Relaxed structures: Pnma NiSi(111) on P-3m1 Sm2O2S(01-11)

3 cells of NiSi(111) on 4 of Sm2O2S(01-11), with [10-1] along [1-213]; the film is strained by +5.0% and −2.1% in the plane and −0.7% along its normal. The learned potential PET-MAD placed the film on the substrate, for up to three pairs of terminations. DFT then relaxed up to 6 Å on each side of the interface, with the rest of the substrate held and the rest of the film rigid, and the same atoms of each slab alone.

The interface (60 Ni, 48 O, 24 S, 60 Si and 48 Sm atoms), relaxed in r2SCAN+rVV10:
240
Lattice="-1.946 7.5179 0 -13.6217 -7.5179 0 0 0 43.2" pbc="T T F"
O -13.622 -4.251 7.33
O -9.73 -4.251 7.33
O -7.784 3.267 7.33
O -3.892 3.267 7.33
Sm -11.677 -5.221 7.871
S -11.674 -0.077 7.871
S -7.782 -0.077 7.871
S -3.89 -0.077 7.871
Sm -9.731 2.297 7.871
Sm -5.839 2.297 7.871
Sm -1.947 2.297 7.871
S -1.944 7.441 7.871
Sm -13.623 -2.235 8.262
Sm -9.731 -2.235 8.262
Sm -5.839 -2.235 8.262
Sm -3.893 5.283 8.262
O -11.676 -3.199 8.937
O -7.784 -3.199 8.937
O -5.838 4.319 8.937
O -1.946 4.319 8.937
O -11.674 -5.789 10.028
O -9.728 1.729 10.028
O -5.836 1.729 10.028
O -1.944 1.729 10.028
Sm -13.622 -6.808 10.678
Sm -11.676 0.71 10.678
Sm -7.784 0.71 10.678
Sm -3.892 0.71 10.678
S -13.623 -1.508 10.909
S -9.731 -1.508 10.909
S -5.839 -1.508 10.909
S -3.894 6.01 10.909
Sm -11.674 -3.734 11.077
Sm -7.782 -3.734 11.077
Sm -5.836 3.784 11.077
Sm -1.944 3.784 11.077
O -13.62 -4.726 11.732
O -9.728 -4.726 11.732
O -7.782 2.792 11.732
O -3.89 2.792 11.732
O -13.622 -7.267 12.882
O -11.676 0.251 12.882
O -7.784 0.251 12.882
O -3.892 0.251 12.882
Sm -13.622 -0.792 13.616
Sm -9.73 -0.792 13.616
Sm -5.838 -0.792 13.616
Sm -1.946 -0.792 13.616
S -11.676 -2.985 13.773
S -7.784 -2.985 13.773
S -5.838 4.533 13.773
S -1.946 4.533 13.773
Sm -13.622 -5.177 13.93
Sm -9.73 -5.177 13.93
Sm -7.784 2.341 13.93
Sm -3.892 2.341 13.93
O -11.676 -6.22 14.664
O -9.73 1.298 14.664
O -5.838 1.298 14.664
O -1.946 1.298 14.664
O -13.622 -1.26 15.895
O -9.73 -1.26 15.895
O -5.838 -1.26 15.895
O -3.892 6.258 15.895
Sm -11.676 -2.303 16.629
Sm -7.784 -2.303 16.629
Sm -5.838 5.215 16.629
Sm -1.946 5.215 16.629
S -13.622 -4.496 16.786
S -9.73 -4.496 16.786
S -7.784 3.022 16.786
S -3.892 3.022 16.786
Sm -13.622 0.83 16.943
Sm -9.73 0.829 16.943
Sm -5.838 0.829 16.943
Sm -1.946 0.829 16.943
O -11.676 -0.213 17.677
O -7.784 -0.213 17.677
O -3.892 -0.213 17.677
O -1.946 7.305 17.677
O -11.683 -2.762 18.896
O -7.771 -2.751 18.912
O -5.823 4.742 18.895
O -1.954 4.726 18.885
Sm -13.645 -3.82 19.625
Sm -9.743 -3.79 19.63
Sm -7.749 3.731 19.644
Sm -3.881 3.66 19.637
S -11.696 -6.002 19.787
S -9.708 1.533 19.785
S -1.959 1.489 19.81
Sm -11.684 -0.675 19.95
Sm -3.868 -0.676 19.938
S -5.814 1.494 19.865
Sm -1.946 6.841 19.913
Sm -7.784 -0.682 19.965
O -13.616 -1.711 20.631
O -3.884 5.761 20.624
O -9.749 -1.674 20.667
O -5.814 -1.658 20.671
O -9.859 -4.367 21.813
O -13.806 -4.272 21.873
O -7.552 3.256 21.869
O -3.825 3.211 21.953
Sm -9.752 2.304 22.498
Sm -11.745 -5.359 22.599
S -1.955 7.499 22.669
O -7.796 -3.04 22.799
Sm -1.931 2.121 22.768
Sm -5.795 2.192 22.76
Sm -3.783 5.359 22.834
Sm -13.679 -2.15 22.884
Sm -9.785 -2.181 22.922
Sm -5.835 -2.176 22.91
S -3.766 -0.073 22.949
S -11.683 0.02 22.977
S -7.833 0.226 23.049
O -11.754 -3.206 23.257
O -5.73 4.375 23.681
O -1.97 4.332 23.908
Ni -8.256 1.624 24.977
Ni -12.154 -3.424 25.071
Ni -2.668 -0.633 25.077
Si -5.534 4.659 25.359
Si -13.358 -5.381 25.476
Ni -11.497 -0.445 25.515
Si -9.223 -0.305 25.595
Si -2.229 3.985 25.557
Si -9.78 3.127 25.671
Si -4.181 0.716 25.848
Si -11.966 1.801 25.79
Ni -5.858 -3.142 25.897
Si -6.101 -0.874 25.869
Ni -2.012 1.766 25.867
Si -13.376 -1.766 25.969
Ni -8.146 -2.172 26.118
Si -0.667 -0.149 26.067
Ni -13.958 0.396 26.11
Ni -4.279 2.89 26.079
Si -10.391 -2.612 26.178
Si -6.519 2.389 26.152
Ni -3.675 5.326 26.72
Ni -13.952 -3.729 27.004
Ni -11.577 -4.654 27.062
Ni -4.172 -1.371 27.137
Ni -7.6 0.353 27.068
Ni -10.031 1.261 27.097
Si -11.202 -0.773 27.799
Si -1.413 1.657 27.976
Si -7.263 4.159 28.006
Ni -7.586 -3.75 28.07
Ni -3.67 1.315 28.101
Ni -13.47 -1.198 28.17
Si -4.092 3.59 28.248
Si -1.869 4.958 28.206
Si -11.884 -6.495 28.312
Si -9.629 -5.051 28.283
Si -7.976 -1.515 28.326
Si -5.667 -0.093 28.318
Ni -10.021 -2.78 28.439
Ni -6.092 2.174 28.426
Ni -2.216 7.198 28.446
Si -12.305 -3.148 28.629
Si -2.526 -0.735 28.568
Si -8.388 1.825 28.648
Ni -13.405 -5.184 29.36
Ni -9.534 -0.212 29.35
Ni -5.635 4.812 29.411
Ni -11.974 0.578 29.626
Ni -2.251 3.113 29.627
Ni -6.147 -1.946 29.687
Si -7.331 -3.959 30.347
Si -13.169 -1.453 30.347
Si -3.439 1.053 30.347
Ni -9.582 -4.338 30.561
Ni -5.69 0.674 30.561
Ni -1.798 5.686 30.561
Si -10.004 -2.075 30.69
Si -0.274 0.431 30.69
Si -6.112 2.937 30.69
Si -11.587 -5.73 30.778
Si -7.696 -0.718 30.778
Si -3.804 4.294 30.778
Ni -12.014 -3.469 30.909
Ni -2.284 -0.963 30.909
Ni -8.121 1.543 30.909
Si -14.263 -3.847 31.122
Si -4.533 -1.341 31.122
Si -10.371 1.165 31.122
Ni -11.564 -0.855 31.812
Ni -1.835 1.651 31.812
Ni -7.673 4.157 31.812
Ni -8.161 -2.559 32.077
Ni -13.998 -0.053 32.077
Ni -4.269 2.453 32.077
Si -9.31 -4.588 32.821
Si -5.418 0.424 32.821
Si -1.526 5.436 32.821
Ni -11.575 -4.975 33.031
Ni -7.683 0.037 33.031
Ni -3.791 5.049 33.031
Si -13.588 -6.265 33.136
Si -9.696 -1.253 33.136
Si -5.804 3.759 33.136
Si -11.898 -2.728 33.164
Si -2.168 -0.222 33.164
Si -8.006 2.284 33.164
Ni -13.964 -4.028 33.381
Ni -4.234 -1.522 33.381
Ni -10.072 0.984 33.381
Si -6.511 -1.924 33.528
Si -12.349 0.582 33.528
Si -2.619 3.088 33.528
Ni -7.593 -3.973 34.188
Ni -13.431 -1.467 34.188
Ni -3.701 1.039 34.188
Ni -9.98 -3.062 34.458
Ni -6.088 1.95 34.458
Ni -2.196 6.962 34.458
Ni -13.333 -5.649 35.349
Ni -9.441 -0.637 35.349
Ni -5.549 4.375 35.349
Si -11.105 -5.124 35.35
Si -7.213 -0.112 35.35
Si -3.321 4.9 35.35
Si -11.543 -1.797 35.59
Si -1.813 0.709 35.59
Si -7.651 3.215 35.59
Si -13.414 -3.431 35.717
Ni -5.858 -2.013 35.656
Si -3.684 -0.925 35.717
Ni -11.696 0.493 35.656
Si -9.522 1.581 35.717
Ni -1.967 2.999 35.656
Si -8.148 -2.455 35.904
Si -13.986 0.051 35.904
Si -4.256 2.557 35.904
Ni -9.142 -4.501 36.207
Ni -14.98 -1.995 36.207
Ni -5.25 0.511 36.207

The strained slab of Pnma NiSi(111) alone (60 Ni and 60 Si atoms), relaxed in r2SCAN+rVV10:
120
Lattice="-1.946 7.5179 0 -13.6217 -7.5179 0 0 0 24" pbc="T T F"
Ni -12.346 -3.246 6.445
Ni -2.616 -0.74 6.445
Ni -8.454 1.766 6.445
Si -13.329 -5.3 6.763
Si -9.437 -0.288 6.763
Si -5.545 4.724 6.763
Si -8.02 -4.286 7.015
Si -13.858 -1.78 7.015
Si -4.128 0.726 7.015
Ni -5.881 -3.159 7.086
Si -6.088 -0.879 7.06
Ni -11.719 -0.653 7.086
Si -11.925 1.627 7.06
Ni -1.99 1.853 7.086
Si -2.196 4.133 7.06
Si -10.405 -2.594 7.354
Ni -8.169 -2.077 7.367
Si -0.675 -0.088 7.354
Ni -14.007 0.429 7.367
Si -6.513 2.418 7.354
Ni -4.277 2.935 7.367
Ni -11.525 -4.656 8.233
Ni -7.633 0.356 8.233
Ni -3.741 5.368 8.233
Ni -13.946 -3.798 8.48
Ni -4.216 -1.292 8.48
Ni -10.054 1.214 8.48
Si -11.158 -0.822 9.21
Si -1.429 1.684 9.21
Si -7.266 4.19 9.21
Ni -7.596 -3.71 9.361
Ni -13.434 -1.204 9.361
Ni -3.704 1.302 9.361
Si -11.881 -6.477 9.562
Si -9.636 -5.047 9.556
Si -7.989 -1.465 9.562
Si -5.745 -0.035 9.556
Si -4.097 3.547 9.562
Si -1.853 4.977 9.556
Ni -10.007 -2.8 9.694
Ni -6.115 2.212 9.694
Ni -2.223 7.224 9.694
Si -12.271 -3.172 9.893
Si -2.541 -0.666 9.893
Si -8.379 1.84 9.893
Ni -13.412 -5.202 10.669
Ni -9.52 -0.19 10.669
Ni -5.628 4.822 10.669
Ni -6.131 -1.908 10.912
Ni -11.969 0.598 10.912
Ni -2.239 3.104 10.912
Si -7.314 -3.935 11.613
Si -13.151 -1.429 11.613
Si -3.422 1.077 11.613
Ni -9.565 -4.314 11.827
Ni -5.673 0.698 11.827
Ni -1.781 5.71 11.827
Si -11.57 -5.706 12.044
Si -9.986 -2.051 11.956
Si -7.678 -0.694 12.044
Si -0.257 0.455 11.956
Si -6.094 2.961 11.956
Si -3.786 4.317 12.044
Ni -11.996 -3.445 12.175
Ni -2.266 -0.939 12.175
Ni -8.104 1.567 12.175
Si -14.245 -3.823 12.388
Si -4.516 -1.317 12.388
Si -10.353 1.189 12.388
Ni -11.547 -0.832 13.078
Ni -1.817 1.674 13.078
Ni -7.655 4.181 13.078
Ni -8.143 -2.535 13.343
Ni -13.981 -0.029 13.343
Ni -4.251 2.477 13.343
Si -9.292 -4.564 14.087
Si -5.4 0.448 14.087
Si -1.508 5.46 14.087
Ni -11.557 -4.951 14.297
Ni -7.665 0.061 14.297
Ni -3.773 5.073 14.297
Si -13.57 -6.241 14.402
Si -11.88 -2.704 14.43
Si -9.678 -1.229 14.402
Si -2.15 -0.198 14.43
Si -7.988 2.308 14.43
Si -5.786 3.783 14.402
Ni -13.946 -4.004 14.647
Ni -4.216 -1.498 14.647
Ni -10.054 1.007 14.647
Si -6.494 -1.9 14.793
Si -12.331 0.606 14.793
Si -2.602 3.112 14.793
Ni -7.575 -3.949 15.454
Ni -13.413 -1.443 15.454
Ni -3.683 1.063 15.454
Ni -9.962 -3.038 15.723
Ni -6.071 1.974 15.723
Ni -2.179 6.986 15.723
Ni -13.316 -5.625 16.615
Si -11.088 -5.1 16.616
Ni -9.424 -0.613 16.615
Si -7.196 -0.088 16.616
Ni -5.532 4.398 16.615
Si -3.304 4.924 16.616
Ni -5.841 -1.989 16.922
Si -11.525 -1.773 16.856
Ni -11.679 0.517 16.922
Si -1.795 0.733 16.856
Ni -1.949 3.023 16.922
Si -7.633 3.239 16.856
Si -13.396 -3.407 16.983
Si -3.666 -0.901 16.983
Si -9.504 1.605 16.983
Si -8.13 -2.431 17.17
Si -13.968 0.075 17.17
Si -4.238 2.581 17.17
Ni -9.124 -4.477 17.473
Ni -14.962 -1.971 17.473
Ni -5.232 0.535 17.473

The interface (60 Ni, 48 O, 24 S, 60 Si and 48 Sm atoms), relaxed in r2SCAN+rVV10:
240
Lattice="-1.946 7.5179 0 -13.6217 -7.5179 0 0 0 43.2" pbc="T T F"
O -13.622 -4.251 7.437
O -9.73 -4.251 7.437
O -7.784 3.267 7.437
O -3.892 3.267 7.437
Sm -11.677 -5.221 7.978
S -11.674 -0.077 7.978
S -7.782 -0.077 7.978
S -3.89 -0.077 7.978
Sm -9.731 2.297 7.978
Sm -5.839 2.297 7.978
Sm -1.947 2.297 7.978
S -1.944 7.441 7.978
Sm -13.623 -2.235 8.368
Sm -9.731 -2.235 8.368
Sm -5.839 -2.235 8.368
Sm -3.893 5.283 8.368
O -11.676 -3.199 9.043
O -7.784 -3.199 9.043
O -5.838 4.319 9.043
O -1.946 4.319 9.043
O -11.674 -5.789 10.135
O -9.728 1.729 10.135
O -5.836 1.729 10.135
O -1.944 1.729 10.135
Sm -13.622 -6.808 10.784
Sm -11.676 0.71 10.784
Sm -7.784 0.71 10.784
Sm -3.892 0.71 10.784
S -13.623 -1.508 11.016
S -9.731 -1.508 11.016
S -5.839 -1.508 11.016
S -3.894 6.01 11.016
Sm -11.674 -3.734 11.183
Sm -7.782 -3.734 11.183
Sm -5.836 3.784 11.183
Sm -1.944 3.784 11.183
O -13.62 -4.726 11.839
O -9.728 -4.726 11.839
O -7.782 2.792 11.839
O -3.89 2.792 11.839
O -13.622 -7.267 12.989
O -11.676 0.251 12.989
O -7.784 0.251 12.989
O -3.892 0.251 12.989
Sm -13.622 -0.792 13.723
Sm -9.73 -0.792 13.723
Sm -5.838 -0.792 13.723
Sm -1.946 -0.792 13.723
S -11.676 -2.985 13.88
S -7.784 -2.985 13.88
S -5.838 4.533 13.88
S -1.946 4.533 13.88
Sm -13.622 -5.177 14.037
Sm -9.73 -5.177 14.037
Sm -7.784 2.341 14.037
Sm -3.892 2.341 14.037
O -11.676 -6.22 14.771
O -9.73 1.298 14.771
O -5.838 1.298 14.771
O -1.946 1.298 14.771
O -13.622 -1.26 16.001
O -9.73 -1.26 16.001
O -5.838 -1.26 16.001
O -3.892 6.258 16.001
Sm -11.676 -2.303 16.735
Sm -7.784 -2.303 16.735
Sm -5.838 5.215 16.735
Sm -1.946 5.215 16.735
S -13.622 -4.496 16.892
S -9.73 -4.496 16.892
S -7.784 3.022 16.892
S -3.892 3.022 16.892
Sm -13.622 0.83 17.049
Sm -9.73 0.829 17.049
Sm -5.838 0.829 17.049
Sm -1.946 0.829 17.049
O -11.676 -0.213 17.784
O -7.784 -0.213 17.784
O -3.892 -0.213 17.784
O -1.946 7.305 17.784
O -11.671 -2.778 19.001
O -7.776 -2.8 18.988
O -5.867 4.741 18.999
O -1.936 4.774 19.013
Sm -9.712 -3.863 19.706
Sm -3.92 3.734 19.736
Sm -13.614 -3.774 19.771
Sm -7.793 3.673 19.756
S -11.664 -6.014 19.932
S -5.883 1.494 19.915
S -1.93 1.548 19.926
Sm -11.656 -0.679 20.04
Sm -7.772 -0.706 20.038
S -9.721 1.479 19.955
Sm -3.927 -0.666 20.051
Sm -1.947 6.832 20.06
O -9.722 -1.769 20.695
O -3.918 5.869 20.724
O -5.851 -1.763 20.773
O -13.595 -1.637 20.791
O -4.108 3.227 21.916
O -9.653 -4.339 22.013
O -13.432 -4.236 21.994
O -7.883 3.214 22.057
Sm -11.636 -5.309 22.733
Sm -2.04 2.378 22.668
O -1.972 4.585 22.727
S -3.949 0 22.847
Sm -5.874 2.124 22.81
Sm -9.741 -2.22 22.896
S -7.81 -0.141 22.945
Sm -9.714 2.11 22.901
Sm -5.808 -2.204 23.04
S -11.535 -0.094 23.023
Sm -3.942 5.435 22.986
Sm -13.634 -2.131 23.059
S -13.632 -7.234 23.29
O -5.791 4.231 23.743
O -11.643 -3.218 23.866
O -7.947 -3.267 24.026
Ni -7.994 -1.37 24.967
Ni -14.129 0.697 25.035
Ni -4.337 3.425 25.059
Ni -10.622 -0.728 25.239
Ni -0.855 1.486 25.256
Ni -6.706 4.043 25.409
Si -11.619 -2.974 25.563
Si -8.321 -3.572 25.738
Si -7.819 2.091 25.742
Si -1.911 -0.426 25.86
Si -2.346 2.976 25.876
Ni -13.964 -3.333 26.111
Si -12.159 0.549 26.081
Si -4.563 1.505 26.055
Ni -10.088 1.752 26.135
Si -6.153 -1.917 26.163
Si -14.282 -1.156 26.177
Ni -4.195 -0.706 26.196
Ni -10.416 -4.751 26.299
Ni -6.532 0.296 26.396
Ni -2.702 5.196 26.368
Si -12.7 -5.208 26.46
Si -8.847 -0.11 26.508
Si -4.967 4.861 26.618
Ni -9.828 -2.301 26.977
Ni -12.284 -1.492 27.345
Ni -0.177 0.174 27.329
Ni -8.444 3.659 27.346
Ni -2.585 1.136 27.395
Ni -6.058 2.71 27.352
Si -13.453 -3.479 28.267
Si -3.726 -0.947 28.315
Si -9.566 1.572 28.28
Ni -2.094 3.608 28.343
Ni -6.011 -1.352 28.426
Ni -11.81 1.179 28.372
Si -10.282 -4.056 28.484
Si -8.061 -2.699 28.541
Si -13.794 -0.239 28.59
Si -6.403 0.876 28.605
Si -4.136 2.288 28.592
Si -2.491 5.847 28.595
Ni -12.272 -5.474 28.721
Ni -8.426 -0.454 28.762
Ni -4.517 4.544 28.805
Si -10.682 -0.884 28.858
Si -0.924 1.677 28.929
Si -6.815 4.188 28.942
Ni -11.827 -2.853 29.684
Ni -2.07 -0.327 29.68
Ni -7.93 2.183 29.677
Ni -8.465 -4.552 29.946
Ni -14.293 -2.099 29.984
Ni -4.563 0.43 29.978
Si -5.746 -1.595 30.646
Si -11.584 0.911 30.646
Si -1.854 3.417 30.646
Ni -7.997 -1.974 30.861
Ni -13.835 0.532 30.861
Ni -4.105 3.038 30.861
Si -12.31 -4.723 30.99
Si -8.418 0.289 30.99
Si -4.526 5.301 30.99
Si -10.002 -3.367 31.078
Si -6.11 1.645 31.078
Si -2.218 6.657 31.078
Ni -10.428 -1.105 31.209
Ni -0.698 1.401 31.209
Ni -6.536 3.907 31.209
Si -12.678 -1.483 31.422
Si -2.948 1.023 31.422
Si -8.786 3.529 31.422
Ni -13.869 -3.52 32.134
Ni -4.139 -1.014 32.134
Ni -9.977 1.492 32.134
Ni -10.465 -5.212 32.362
Ni -6.573 -0.2 32.362
Ni -2.681 4.812 32.362
Si -7.741 -2.202 33.142
Si -13.579 0.304 33.142
Si -3.849 2.809 33.142
Ni -10.008 -2.61 33.286
Ni -0.278 -0.104 33.286
Ni -6.116 2.402 33.286
Si -12.003 -3.94 33.483
Si -10.309 -0.372 33.496
Si -8.111 1.072 33.483
Si -0.579 2.134 33.496
Si -6.417 4.64 33.496
Si -4.22 6.083 33.483
Ni -12.393 -1.68 33.669
Ni -2.664 0.826 33.669
Ni -8.502 3.332 33.669
Si -8.819 -4.539 33.792
Si -14.656 -2.033 33.792
Si -4.927 0.473 33.792
Ni -6.034 -1.607 34.499
Ni -11.871 0.899 34.499
Ni -2.142 3.405 34.499
Ni -12.322 -5.753 34.908
Ni -8.431 -0.742 34.908
Ni -4.538 4.27 34.908
Si -9.496 -2.716 35.611
Si -15.334 -0.21 35.611
Si -5.604 2.296 35.611
Ni -11.786 -3.258 35.673
Ni -2.056 -0.752 35.673
Ni -7.894 1.754 35.673
Ni -14.05 -2.183 35.942
Si -12.004 -1.019 35.94
Ni -4.32 0.323 35.942
Si -2.274 1.487 35.94
Ni -10.158 2.829 35.942
Si -8.112 3.993 35.94
Si -13.925 -4.489 35.966
Si -4.196 -1.983 35.966
Si -10.034 0.523 35.966
Si -10.434 -5 36.067
Si -6.543 0.012 36.067
Si -2.651 5.024 36.067

The strained slab of Pnma NiSi(111) alone (60 Ni and 60 Si atoms), relaxed in r2SCAN+rVV10:
120
Lattice="-1.946 7.5179 0 -13.6217 -7.5179 0 0 0 25.6" pbc="T T F"
Ni -12.009 -6.629 7.276
Ni -8.117 -1.617 7.275
Ni -4.224 3.395 7.274
Ni -10.616 -0.96 7.653
Ni -0.885 1.546 7.653
Ni -6.723 4.05 7.653
Si -11.67 -2.94 8.03
Si -1.94 -0.434 8.031
Si -7.779 2.071 8.031
Si -8.468 -3.534 8.281
Si -6.217 -1.968 8.309
Si -14.307 -1.027 8.281
Si -12.056 0.538 8.309
Si -4.578 1.479 8.281
Si -2.326 3.045 8.308
Ni -13.957 -3.255 8.383
Ni -4.227 -0.748 8.383
Ni -10.065 1.757 8.384
Ni -10.445 -4.755 8.65
Si -12.719 -5.152 8.725
Si -8.828 -0.141 8.725
Ni -6.553 0.257 8.65
Si -4.936 4.871 8.724
Ni -2.661 5.269 8.65
Ni -9.967 -2.305 9.561
Ni -0.237 0.201 9.562
Ni -6.076 2.706 9.562
Ni -12.38 -1.408 9.69
Ni -2.65 1.099 9.688
Ni -8.488 3.604 9.69
Si -13.495 -3.46 10.526
Si -3.765 -0.954 10.526
Si -9.603 1.552 10.526
Ni -6.032 -1.37 10.645
Ni -11.869 1.137 10.645
Ni -2.14 3.642 10.645
Si -10.337 -4.135 10.849
Si -8.071 -2.715 10.838
Si -13.909 -0.209 10.839
Si -6.445 0.876 10.849
Si -4.18 2.297 10.838
Si -2.553 5.888 10.849
Ni -12.345 -5.473 10.988
Ni -8.454 -0.462 10.988
Ni -4.561 4.55 10.987
Si -10.726 -0.828 11.19
Si -0.997 1.679 11.19
Si -6.834 4.185 11.19
Ni -11.865 -2.839 11.954
Ni -2.135 -0.333 11.954
Ni -7.972 2.173 11.954
Ni -8.49 -4.571 12.218
Ni -14.328 -2.065 12.218
Ni -4.598 0.44 12.219
Si -5.779 -1.585 12.906
Si -11.617 0.921 12.906
Si -1.887 3.427 12.906
Ni -8.03 -1.964 13.12
Ni -13.868 0.542 13.12
Ni -4.138 3.048 13.12
Si -12.343 -4.714 13.249
Si -8.451 0.298 13.249
Si -4.56 5.31 13.249
Si -10.035 -3.357 13.337
Si -6.143 1.655 13.337
Si -2.251 6.667 13.337
Ni -10.461 -1.096 13.468
Ni -0.731 1.41 13.468
Ni -6.569 3.916 13.468
Si -12.711 -1.473 13.681
Si -2.981 1.032 13.681
Si -8.819 3.538 13.681
Ni -13.902 -3.511 14.393
Ni -4.173 -1.005 14.393
Ni -10.011 1.501 14.393
Ni -10.498 -5.202 14.621
Ni -6.606 -0.19 14.621
Ni -2.715 4.822 14.621
Si -7.774 -2.193 15.401
Si -13.612 0.313 15.401
Si -3.882 2.819 15.401
Ni -10.041 -2.6 15.545
Ni -0.311 -0.094 15.545
Ni -6.149 2.412 15.545
Si -12.037 -3.931 15.742
Si -8.145 1.081 15.742
Si -4.253 6.093 15.742
Si -10.342 -0.362 15.755
Si -0.612 2.144 15.755
Si -6.45 4.65 15.755
Ni -12.427 -1.671 15.928
Ni -2.697 0.835 15.928
Ni -8.535 3.341 15.928
Si -8.852 -4.529 16.051
Si -14.69 -2.024 16.051
Si -4.96 0.482 16.051
Ni -6.067 -1.597 16.759
Ni -11.905 0.909 16.759
Ni -2.175 3.415 16.759
Ni -12.356 -5.744 17.167
Ni -8.464 -0.732 17.167
Ni -4.572 4.28 17.167
Ni -11.819 -3.248 17.932
Si -9.529 -2.706 17.871
Ni -2.089 -0.743 17.932
Si -15.367 -0.2 17.871
Ni -7.927 1.763 17.932
Si -5.637 2.306 17.871
Si -13.959 -4.48 18.225
Ni -14.083 -2.173 18.201
Si -4.229 -1.974 18.225
Si -12.037 -1.009 18.199
Ni -4.353 0.333 18.201
Si -10.067 0.532 18.225
Si -2.307 1.497 18.199
Ni -10.191 2.839 18.201
Si -8.145 4.003 18.199
Si -10.468 -4.991 18.326
Si -6.576 0.021 18.326
Si -2.684 5.033 18.326
